Relaxed structures from a DFT study of gaseous IrH2F; name: fluorodihydridoiridium

They can include metastable forms and fragments. An ion may have rearranged or come apart. Learned potentials proposed many of the starting structures.

The neutral form of IrH2F (1 F, 2 H and 1 Ir atoms, singlet), relaxed in ωB97X-D3(BJ):
4
pbc="F F F"
Ir -0.2 -0.505 -0.186
H -0.466 0.746 -1.032
H -0.942 0.205 0.955
F 1.608 -0.445 0.263

The cation of IrH2F (1 F, 2 H and 1 Ir atoms, charge +1, doublet), relaxed in ωB97X-D3(BJ):
4
pbc="F F F"
Ir -0.226 -0.642 -0.243
H -0.438 0.749 -0.847
H -0.816 0.235 0.865
F 1.48 -0.342 0.225

The anion of IrH2F (1 F, 2 H and 1 Ir atoms, charge -1, doublet), relaxed in ωB97X-D3(BJ):
4
pbc="F F F"
Ir 0.077 -0.183 -0.008
H -0.906 0.619 -0.929
H -1.15 0.399 0.779
F 1.979 -0.835 0.158
